Relaxed structures from a DFT study of atomic O adsorbed on Ni/Si-terminated NiSi(111) precovered with 13.0 Si per nm²

They can include metastable forms and reference structures, such as a clean host or a free molecule. Learned potentials proposed many of the starting structures, and made any amorphous part.

A slab (Ni42OSi63), relaxed in rev-vdW-DF2 with the first 51 atoms held:
106
Lattice="12.2077 0 0 -3.6401 9.4845 0 0 0 25" pbc="T T F"
Si 10.925 0.632 6
Si 5.643 3.794 6
Si 0.36 6.955 6
Ni 10.224 2.833 6.214
Ni 4.942 5.995 6.214
Ni -0.341 9.156 6.214
Si 5.426 0.475 6.349
Si 0.144 3.637 6.349
Si 7.069 6.798 6.349
Si 1.746 1.488 6.425
Si 8.671 4.65 6.425
Si 3.389 7.811 6.425
Ni 3.874 2.291 6.56
Ni -1.409 5.453 6.56
Ni 5.516 8.614 6.56
Si 8.455 1.331 6.774
Si 3.172 4.492 6.774
Si -2.11 7.654 6.774
Ni 6.365 2.25 7.511
Ni 1.083 5.412 7.511
Ni 8.008 8.573 7.511
Ni -0.119 1.743 7.78
Ni 6.806 4.905 7.78
Ni 1.523 8.066 7.78
Si 9.998 2.662 8.517
Si 4.716 5.824 8.517
Si -0.567 8.985 8.517
Ni 2.372 1.702 8.731
Ni 9.297 4.863 8.731
Ni 4.015 8.025 8.731
Si 6.102 0.357 8.942
Si 4.499 2.505 8.866
Si 0.82 3.518 8.942
Si -0.783 5.667 8.866
Si 7.745 6.68 8.942
Si 6.142 8.828 8.866
Ni 8.229 1.16 9.077
Ni 2.947 4.321 9.077
Ni -2.336 7.483 9.077
Si 0.603 0.2 9.291
Si 7.528 3.361 9.291
Si 2.246 6.522 9.291
Ni 10.721 1.119 10.028
Ni 5.438 4.28 10.028
Ni 0.156 7.441 10.028
Ni 4.236 0.612 10.296
Ni -1.046 3.773 10.296
Ni 5.879 6.934 10.296
Si 2.147 1.531 11.033
Si 9.072 4.692 11.033
Si 3.789 7.854 11.033
Ni 6.693 0.58 11.267
Si 8.838 1.337 11.345
Ni 1.405 3.741 11.277
Si 3.552 4.5 11.344
Ni 8.327 6.899 11.308
Si -1.734 7.66 11.351
Si 5.192 2.388 11.484
Si -0.099 5.551 11.486
Si 6.828 8.708 11.48
Ni 0.379 0.009 11.653
Ni 7.31 3.17 11.652
Ni 2.021 6.336 11.663
Si -0.298 2.222 11.763
Si 6.627 5.383 11.785
Si 1.345 8.55 11.755
Ni 9.796 3.097 12.508
Ni 4.505 6.262 12.503
Ni -0.768 9.433 12.51
Ni 3.313 2.596 12.769
Ni -1.978 5.754 12.789
Ni 4.94 8.922 12.768
Si 6.565 0.22 13.655
Si 1.297 3.384 13.668
Si 8.227 6.525 13.754
Si 9.497 1.165 13.873
Si 4.221 4.326 13.865
Si -1.059 7.496 13.854
Ni 7.41 8.798 13.93
Si 1.153 0.24 14.017
Ni -0.533 1.878 14.001
Ni 5.817 2.481 13.963
Si 8.077 3.373 14.04
Ni 6.377 5.063 14.033
Ni 0.524 5.646 13.97
Si 2.801 6.588 14.043
Ni 1.098 8.217 13.984
Si 3.901 1.006 14.309
Si -1.357 4.149 14.296
Si 5.547 7.319 14.281
Si 6.446 1.419 15.939
Si 0.713 2.22 15.907
Si 1.134 4.579 15.944
Si 8.17 7.911 15.913
Si 2.245 8.572 15.935
Si 7.493 5.276 16.016
Si -1.73 8.226 16.049
Si 10.976 0.71 16.063
Si 8.804 1.734 16.113
Si 5.622 3.757 16.077
Si 3.487 4.907 16.073
Si 0.357 6.995 16.051
Si 9.42 3.991 16.205
Si 4.124 7.176 16.198
Si 2.676 0.957 16.38
O 7.405 6.742 16.857

A slab (Ni42OSi63), relaxed in rev-vdW-DF2 with the first 51 atoms held:
106
Lattice="12.2077 0 0 -3.6401 9.4845 0 0 0 25" pbc="T T F"
Si 10.925 0.632 6
Si 5.643 3.794 6
Si 0.36 6.955 6
Ni 10.224 2.833 6.214
Ni 4.942 5.995 6.214
Ni -0.341 9.156 6.214
Si 5.426 0.475 6.349
Si 0.144 3.637 6.349
Si 7.069 6.798 6.349
Si 1.746 1.488 6.425
Si 8.671 4.65 6.425
Si 3.389 7.811 6.425
Ni 3.874 2.291 6.56
Ni -1.409 5.453 6.56
Ni 5.516 8.614 6.56
Si 8.455 1.331 6.774
Si 3.172 4.492 6.774
Si -2.11 7.654 6.774
Ni 6.365 2.25 7.511
Ni 1.083 5.412 7.511
Ni 8.008 8.573 7.511
Ni -0.119 1.743 7.78
Ni 6.806 4.905 7.78
Ni 1.523 8.066 7.78
Si 9.998 2.662 8.517
Si 4.716 5.824 8.517
Si -0.567 8.985 8.517
Ni 2.372 1.702 8.731
Ni 9.297 4.863 8.731
Ni 4.015 8.025 8.731
Si 6.102 0.357 8.942
Si 4.499 2.505 8.866
Si 0.82 3.518 8.942
Si -0.783 5.667 8.866
Si 7.745 6.68 8.942
Si 6.142 8.828 8.866
Ni 8.229 1.16 9.077
Ni 2.947 4.321 9.077
Ni -2.336 7.483 9.077
Si 0.603 0.2 9.291
Si 7.528 3.361 9.291
Si 2.246 6.522 9.291
Ni 10.721 1.119 10.028
Ni 5.438 4.28 10.028
Ni 0.156 7.441 10.028
Ni 4.236 0.612 10.296
Ni -1.046 3.773 10.296
Ni 5.879 6.934 10.296
Si 2.147 1.531 11.033
Si 9.072 4.692 11.033
Si 3.789 7.854 11.033
Ni 6.69 0.576 11.287
Si 8.833 1.347 11.346
Ni 1.409 3.736 11.274
Ni 8.337 6.907 11.268
Si 3.553 4.494 11.351
Si -1.718 7.655 11.37
Si 5.187 2.384 11.49
Si -0.096 5.547 11.489
Si 6.832 8.711 11.481
Ni 0.384 0.006 11.632
Ni 7.306 3.177 11.675
Ni 2.024 6.324 11.653
Si -0.305 2.225 11.764
Si 6.632 5.389 11.751
Si 1.337 8.538 11.781
Ni 9.796 3.115 12.517
Ni 4.513 6.266 12.511
Ni -0.778 9.424 12.522
Ni 3.3 2.579 12.792
Ni -1.975 5.766 12.781
Ni 4.956 8.911 12.781
Si 6.577 0.198 13.675
Si 1.283 3.389 13.658
Si 8.216 6.557 13.66
Si 9.492 1.176 13.853
Si 4.243 4.318 13.852
Si -1.074 7.504 13.905
Ni 7.46 8.822 13.948
Si 1.121 0.379 13.971
Ni -0.569 1.946 14.013
Ni 5.81 2.46 13.961
Ni 6.408 5.032 13.975
Ni 0.529 5.645 13.966
Si 2.805 6.557 14.028
Ni 1.093 8.201 14.036
Si 8.104 3.398 14.064
Si 3.928 0.985 14.33
Si -1.381 4.189 14.321
Si 5.575 7.304 14.289
Si 1.266 4.569 15.936
Si 7.569 5.422 15.914
Si 2.367 8.504 15.935
Si 10.886 0.69 16.05
Si 6.392 1.403 15.954
Si 0.542 2.293 16.008
Si 5.688 3.825 16.043
Si 8.016 7.792 15.961
Si 8.736 1.796 16.056
Si 3.58 4.967 16.061
Si 0.606 6.857 16.112
Si -1.872 8.115 16.072
Si 2.403 0.87 16.167
Si 9.451 4.039 16.278
Si 4.307 7.207 16.32
O -0.825 7.112 16.945
